Relaxed structures from a DFT study of an O vacancy near the interface of amorphous HfO2 on amorphous SiO2

They can include metastable forms and reference structures, such as a clean host or a free molecule. Learned potentials proposed many of the starting structures, and made any amorphous part.

A reaction's end (HHf40O149Si35, charge +1), relaxed in HSE06:
225
Lattice="11 0 0 0 11 0 0 0 24.3671" pbc="T T T"
O 7 3.792 0.055
Hf 8.037 7.401 0.133
Si 7.899 2.442 0.177
H 0.609 8.83 0.23
Hf 3.326 10.803 0.235
O 1.123 3.247 0.559
O 6.885 1.355 0.893
Hf 4.338 7.644 0.904
O 9.213 2.872 1.073
Hf 10.563 4.633 1.144
O 1.597 0.085 1.189
O 6.258 8.028 1.217
O 9.054 8.844 1.331
Hf 10.639 10.523 1.367
Hf 7.179 10.11 1.456
O 8.746 5.977 1.578
O 8.847 0.253 1.926
O 3.895 0.933 1.904
O 3.486 9.296 1.916
Hf 2.016 1.959 2.05
O 0.702 5.804 2.271
O 4.246 3.489 2.549
O 3.491 6.726 2.477
O 0.031 1.264 2.612
Hf 5.604 2.011 2.681
O 0.267 8.974 2.655
O 5.817 10.804 2.909
O 7.345 3.047 3.011
Hf 9.171 1.939 3.106
O 9.81 4.126 3.211
Hf 7.918 5.01 3.279
Hf 1.71 7.601 3.271
Hf 9.357 8.234 3.328
O 7.572 9.136 3.258
O 1.393 3.297 3.43
Hf 3.725 10.478 3.532
Hf 4.096 5.13 3.706
O 6.04 5.592 3.7
O 2.385 0.916 3.894
Hf 0.427 4.951 4.309
O 8.187 0.612 4.355
O 8.414 6.696 4.369
O 10.975 7.109 4.358
O 2.748 8.78 4.498
O 5.251 1.668 4.6
O 2.237 5.941 4.57
Hf 6.7 10.085 4.822
Hf 1.177 1.973 5.117
O 10.061 2.309 5.116
O 9.378 9.105 5.198
O 4.718 10.159 5.215
O 3.945 3.915 5.345
O 7.705 4.454 5.453
O 6.194 8.177 5.473
O 4.503 6.324 5.607
O 0.324 0.162 5.739
O 1.337 3.897 5.824
Hf 6.574 6.239 5.788
O 10.229 5.299 5.98
Hf 9.236 0.322 6.059
Hf 9.868 7.307 6.159
Hf 4.155 8.387 6.165
Hf 4.502 2.23 6.372
Hf 9.155 3.615 6.584
Hf 2.804 5.165 6.607
O 2.491 1.66 6.652
O 7.334 10.647 6.662
O 8.432 1.828 7.123
O 8.128 6.828 7.081
O 0.488 8.024 7.112
Hf 0.837 10.057 7.294
O 2.797 9.722 7.371
O 4.928 0.571 7.54
O 3.192 7.026 7.479
O 5.982 2.889 7.601
O 9.808 10.312 7.764
O 3.477 3.694 7.949
O 5.113 8.755 7.907
O 0.049 3.063 7.978
O 1.296 5.508 8.037
O 5.903 5.787 8.037
Hf 6.814 0.971 8.219
O 8.855 4.282 8.452
Hf 1.865 2.257 8.552
O 0.894 0.49 8.71
Hf 1.701 7.412 8.801
Hf 7.848 6.058 8.966
Hf 4.069 10.341 8.96
Hf 10.86 4.638 9.238
Hf 5.159 4.007 9.258
O 9.844 6.495 9.285
Hf 4.933 7.37 9.346
O 3.361 1.271 9.512
O 8.459 1.143 9.634
O 0.456 8.953 9.555
O 6.141 10.454 9.584
O 3.22 8.483 9.671
Hf 10.102 10.834 9.743
O 6.962 7.609 9.807
O 3.872 5.769 9.938
O 5.995 2.214 10.057
O 6.923 4.635 10.177
O 1.411 3.538 10.277
O 1.127 6.279 10.502
Hf 7.991 2.908 10.601
O 9.096 9.287 10.659
O 9.86 3.703 10.878
Hf 10.441 7.694 10.901
O 4.013 3.632 11.013
Hf 7.083 9.357 11.003
O 10.833 0.923 11.16
O 5.151 8.336 11.285
O 3.931 10.582 11.256
Hf 4.207 1.665 11.412
Hf 2.633 5.075 11.465
Hf 0.288 2.635 11.912
O 8.987 6.66 11.871
Si 4.201 9.301 12.201
O 7.36 10.895 12.165
O 2.379 1.892 12.35
O 7.87 2.433 12.457
O 0.378 7.874 12.587
O 5.45 1.563 12.91
O 1.048 4.363 12.986
O 3.515 5.914 13.012
O 7.279 8.207 12.976
O 2.934 8.708 12.998
Si 7.012 1.185 13.059
Si 8.407 7.044 13.305
O 5.233 9.729 13.408
O 0.333 1.948 13.792
Si 1.847 1.431 13.85
O 1.927 10.856 13.965
O 7.715 5.835 14.109
Si 0.069 7.599 14.137
Si 6.187 8.666 14.15
O 9.666 4.176 14.3
O 9.464 7.771 14.296
Si 0.264 4.569 14.449
Si 4.346 6.047 14.386
O 5.389 7.307 14.424
Si 2.29 9.361 14.352
O 7.44 0.911 14.587
O 5.074 4.613 14.613
O 0.455 6.147 14.683
O 2.809 2.134 14.912
O 0.97 8.657 14.939
Si 8.4 4.779 15.139
O 7.074 9.377 15.296
O 3.38 9.345 15.537
O 7.229 3.82 15.747
Si 7.682 10.844 15.749
O 0.718 3.89 15.842
O 3.499 6.306 15.758
Si 5.613 3.906 15.973
O 9.233 10.912 16.231
O 4.961 2.45 16.274
Si 3.413 2.002 16.402
O 9.066 5.54 16.395
O 0.327 1.437 16.861
O 3.122 0.527 16.955
Si 3.361 9.95 17.028
O 6.863 0.257 17.068
Si 0.914 2.948 17.135
O 5.065 4.805 17.225
Si 4.218 6.198 17.214
Si 10.018 0.664 17.44
O 2.517 2.933 17.378
O 5.357 7.311 17.48
O 4.789 9.789 17.674
Si 8.94 5.742 17.98
O 2.358 9.097 17.959
O 9.159 1.811 18.224
Si 6.162 10.361 18.187
O 3.1 6.506 18.346
O 7.652 6.564 18.357
O 0.185 3.449 18.5
O 10.223 6.56 18.5
Si 6.447 7.526 18.648
O 7.007 9.042 18.594
O 10.351 10.576 18.596
O 8.745 4.336 18.73
Si 2.585 7.9 19.028
Si 9.697 3.097 19.058
O 5.92 0.275 19.476
O 1.209 7.625 19.765
Si 10.667 7.251 19.877
O 5.878 7.149 20.121
Si 9.84 10.216 20.088
O 3.619 8.412 20.184
O 9.859 8.611 20.238
O 8.36 10.765 20.416
Si 6.957 0.511 20.668
O 9.622 2.861 20.674
O 7.144 2.092 20.812
O 10.457 6.19 21.095
Si 4.661 7.568 21.089
O 10.829 10.944 21.154
Si 8.302 2.865 21.618
O 3.847 6.299 21.671
O 7.767 4.346 21.962
O 6.255 10.942 22.002
O 5.285 8.486 22.299
Si 0.388 0.388 22.582
O 0.96 1.916 22.564
O 5.173 4.296 22.644
Si 10.643 6.584 22.648
O 1.032 7.496 22.639
O 2.567 4.142 22.818
O 1.693 10.327 22.849
Si 3.837 5.187 22.861
Si 6.093 9.709 22.989
O 8.47 2.089 23.052
Si 6.666 4.693 23.103
O 9.461 7.506 23.174
Si 1.528 8.771 23.435
Si 1.923 2.83 23.512
O 6.805 6.225 23.505
O 10.735 5.348 23.693
O 7.473 9.339 23.741
O 10.435 0.069 23.825
O 3.043 8.688 23.963
O 3.021 1.798 24.117
O 3.916 6.003 24.245
O 5.26 10.227 24.307

A reaction's end (HHf40O149Si35, charge +1), relaxed in HSE06:
225
Lattice="11 0 0 0 11 0 0 0 24.3671" pbc="T T T"
Si 7.856 2.521 0.138
Hf 8.114 7.519 0.112
Hf 3.268 10.729 0.206
O 1.205 3.353 0.593
O 6.832 1.449 0.857
Hf 4.364 7.642 0.979
O 9.149 2.943 1.073
Hf 10.641 4.516 1.216
O 6.27 8.099 1.161
O 1.627 0.104 1.261
O 9.046 9.003 1.284
Hf 7.169 10.175 1.43
Hf 10.644 10.602 1.387
O 8.665 6.358 1.843
O 8.819 0.359 1.857
O 3.935 0.895 1.888
O 3.493 9.298 1.9
Hf 2.144 2.017 2.051
O 0.691 5.832 2.277
O 4.094 3.421 2.546
O 3.452 6.723 2.514
O 0.236 8.945 2.538
O 0.01 1.335 2.608
Hf 5.578 2.016 2.679
O 5.842 10.832 2.917
O 7.3 3.092 3.003
Hf 9.126 1.979 3.097
O 9.762 4.179 3.193
Hf 1.658 7.611 3.245
Hf 9.287 8.125 3.184
O 7.554 9.119 3.194
Hf 7.862 5.068 3.343
O 1.361 3.353 3.407
Hf 3.719 10.493 3.519
Hf 4.02 5.108 3.719
O 5.96 5.561 3.689
O 2.41 0.969 3.885
O 8.164 0.62 4.322
Hf 0.388 4.985 4.329
O 10.909 7.133 4.323
O 8.323 6.716 4.476
O 2.703 8.81 4.475
O 5.213 1.689 4.595
O 2.187 5.965 4.599
Hf 6.72 10.033 4.798
Hf 1.141 1.997 5.072
O 10.028 2.337 5.099
O 9.283 9.111 5.142
O 4.729 10.14 5.182
O 3.88 3.903 5.349
O 7.661 4.452 5.469
O 6.156 8.151 5.468
O 4.461 6.306 5.617
O 0.293 0.169 5.67
O 1.284 3.902 5.827
Hf 6.535 6.23 5.848
Hf 9.209 0.322 6.022
O 10.178 5.328 5.976
Hf 9.78 7.364 6.119
Hf 4.119 8.383 6.144
Hf 4.461 2.217 6.367
O 2.443 1.655 6.631
Hf 9.142 3.621 6.586
Hf 2.759 5.164 6.62
O 7.315 10.642 6.641
O 8.409 1.826 7.103
O 8.092 6.844 7.126
O 0.438 8.041 7.088
Hf 0.825 10.067 7.218
O 2.779 9.715 7.348
O 4.902 0.554 7.525
O 3.144 7.03 7.467
O 5.947 2.873 7.597
O 9.801 10.304 7.721
O 5.085 8.732 7.891
O 0.023 3.058 7.983
O 3.441 3.681 7.95
O 1.254 5.513 8.044
O 5.88 5.771 8.037
Hf 6.795 0.956 8.197
Hf 1.837 2.239 8.539
O 8.837 4.275 8.454
O 0.877 0.465 8.666
Hf 1.654 7.425 8.783
Hf 4.045 10.328 8.946
Hf 7.832 6.042 8.988
Hf 5.14 3.989 9.253
Hf 10.834 4.626 9.251
O 9.81 6.47 9.344
Hf 4.906 7.362 9.345
O 3.333 1.251 9.505
O 8.435 1.113 9.618
O 0.42 8.946 9.565
O 6.121 10.434 9.569
O 3.193 8.476 9.661
Hf 10.096 10.796 9.708
O 6.935 7.586 9.825
O 3.863 5.749 9.927
O 5.972 2.187 10.056
O 6.905 4.601 10.179
O 1.393 3.53 10.274
O 1.119 6.288 10.508
Hf 7.973 2.868 10.606
O 9.073 9.266 10.65
O 9.839 3.67 10.883
Hf 10.434 7.686 10.931
O 3.996 3.612 11.002
Hf 7.067 9.349 10.995
O 10.828 0.908 11.113
O 5.136 8.321 11.283
O 3.923 10.568 11.255
Hf 4.208 1.647 11.4
Hf 2.618 5.059 11.445
Hf 0.281 2.603 11.902
O 9.02 6.641 11.95
Si 4.198 9.29 12.2
O 7.347 10.875 12.174
O 2.373 1.872 12.335
O 7.858 2.403 12.467
O 0.381 7.931 12.604
O 5.438 1.543 12.916
O 1.031 4.348 12.97
O 3.525 5.879 12.99
O 7.285 8.197 12.986
O 2.943 8.685 13.005
Si 6.997 1.159 13.076
Si 8.431 7.067 13.366
O 5.235 9.717 13.404
Si 1.856 1.417 13.839
O 0.334 1.909 13.779
O 1.968 10.845 13.982
Si 6.184 8.65 14.149
O 7.751 5.888 14.224
Si 0.085 7.628 14.15
O 9.666 4.178 14.33
O 9.486 7.829 14.338
Si 0.266 4.576 14.433
Si 4.356 6.019 14.359
O 5.381 7.291 14.414
Si 2.326 9.347 14.364
O 7.422 0.877 14.611
O 5.109 4.599 14.602
O 0.449 6.156 14.657
O 2.819 2.141 14.89
O 1.014 8.648 14.972
Si 8.438 4.795 15.21
O 7.069 9.345 15.308
O 3.437 9.327 15.533
O 3.484 6.268 15.718
O 7.252 3.839 15.8
O 0.753 3.89 15.811
Si 7.693 10.806 15.766
Si 5.629 3.897 15.972
O 9.249 10.892 16.244
O 4.979 2.435 16.26
Si 3.426 1.994 16.377
O 9.155 5.5 16.48
O 0.338 1.438 16.847
O 3.117 0.516 16.917
Si 3.372 9.944 17.018
O 6.901 0.176 17.115
Si 0.932 2.949 17.106
O 5.048 4.791 17.214
Si 4.172 6.16 17.182
Si 10.041 0.656 17.444
O 2.533 2.924 17.361
O 5.267 7.306 17.513
O 4.769 9.817 17.735
O 2.332 9.069 17.898
Si 8.929 5.726 18.055
O 9.184 1.811 18.222
Si 6.171 10.316 18.242
O 3.018 6.443 18.287
O 7.564 6.483 18.287
O 0.2 3.471 18.462
O 10.398 10.593 18.622
O 10.125 6.596 18.681
Si 6.384 7.444 18.665
O 6.941 8.962 18.697
O 8.752 4.321 18.807
Si 2.566 7.863 18.95
Si 9.736 3.088 19.06
O 5.992 0.263 19.515
O 1.241 7.581 19.777
Si 10.688 7.284 20.016
O 3.683 8.388 20.025
O 5.829 6.985 20.143
Si 9.944 10.283 20.148
O 9.958 8.685 20.361
O 8.455 10.818 20.471
Si 7.044 0.572 20.675
O 7.236 2.157 20.746
O 9.728 2.838 20.676
Si 4.685 7.657 21.045
O 10.982 0.035 21.158
O 10.562 6.269 21.275
Si 8.389 2.897 21.595
O 7.879 4.398 21.869
O 3.685 6.616 21.909
O 6.338 0.099 22.041
O 5.345 8.655 22.135
H 2.075 9.936 22.225
O 5.271 4.573 22.385
Si 0.554 0.539 22.569
O 0.936 2.128 22.603
Si 2.184 7.998 22.656
O 2.096 10.835 22.711
O 2.7 4.19 22.849
Si 3.92 5.268 22.916
Si 10.707 6.441 22.879
O 8.49 2.133 23.041
Si 6.771 4.816 22.967
Si 6.116 9.824 22.959
O 1.273 6.778 23.254
O 6.992 6.332 23.382
O 9.744 7.602 23.386
Si 1.993 2.912 23.552
O 7.489 9.397 23.691
O 10.675 0.03 23.805
O 10.334 5.135 23.767
O 3.086 8.559 23.96
O 3.015 1.862 24.231
O 6.965 3.873 24.288
O 4.133 5.929 24.349
O 5.251 10.292 24.264
